Relaxed structures: Pnma PdGe(011) on P63/mmc InSe(0001)

2 cells of PdGe(011) on 6 of InSe(0001), with [01-1] along [1-100]; the film is strained by +4.7% and −3.4% in the plane and −1.1% along its normal. The learned potential PET-MAD placed the film on the substrate, for up to three pairs of terminations. DFT then relaxed up to 6 Å on each side of the interface, with the rest of the substrate held and the rest of the film rigid, and the same atoms of each slab alone.

The strained slab of Pnma PdGe(011) alone (32 Ge and 32 Pd atoms), relaxed in r2SCAN+rVV10:
64
Lattice="0 6.9726 0 -12.0769 0 0 0 0 24" pbc="T T F"
Ge -9.603 2.951 6.536
Ge -3.564 2.951 6.536
Ge -10.441 6.437 6.536
Ge -4.402 6.437 6.536
Pd -11.479 1.567 7.468
Pd -5.44 1.567 7.468
Pd -8.565 5.053 7.469
Pd -2.526 5.053 7.469
Pd -8.619 0.866 7.692
Pd -2.581 0.865 7.692
Pd -11.424 4.352 7.692
Pd -5.386 4.352 7.692
Ge -7.37 2.944 8.271
Ge -1.331 2.944 8.272
Ge -6.635 6.431 8.271
Ge -0.597 6.431 8.271
Ge -10.36 0.977 9.572
Ge -4.321 0.977 9.572
Ge -9.684 4.463 9.572
Ge -3.646 4.463 9.572
Pd -11.582 3.035 10.323
Pd -5.544 3.035 10.323
Pd -8.462 6.521 10.324
Pd -2.423 6.521 10.324
Pd -8.513 2.433 10.587
Pd -2.474 2.433 10.587
Pd -11.532 5.919 10.586
Pd -5.493 5.919 10.586
Ge -6.649 0.994 11.458
Ge -0.611 0.994 11.458
Ge -7.357 4.48 11.459
Ge -1.318 4.48 11.46
Ge -10.408 2.632 12.52
Ge -4.369 2.632 12.52
Ge -9.638 6.119 12.52
Ge -3.599 6.119 12.52
Pd -8.524 1.212 13.366
Pd -2.485 1.212 13.366
Pd -11.519 4.698 13.367
Pd -5.481 4.698 13.367
Pd -11.472 0.586 13.654
Pd -5.434 0.586 13.654
Pd -8.574 4.073 13.658
Pd -2.535 4.073 13.658
Ge -6.648 2.66 14.432
Ge -0.61 2.66 14.432
Ge -7.357 6.145 14.433
Ge -1.319 6.145 14.433
Ge -9.66 0.688 15.653
Ge -3.621 0.688 15.653
Ge -10.377 4.172 15.658
Ge -4.339 4.172 15.658
Pd -8.395 2.754 16.258
Pd -2.357 2.754 16.258
Pd -11.642 6.24 16.252
Pd -5.603 6.24 16.252
Pd -11.571 2.068 16.528
Pd -5.533 2.068 16.528
Pd -8.469 5.556 16.535
Pd -2.431 5.556 16.535
Ge -7.451 0.688 17.388
Ge -1.413 0.688 17.388
Ge -6.545 4.177 17.384
Ge -0.506 4.177 17.384
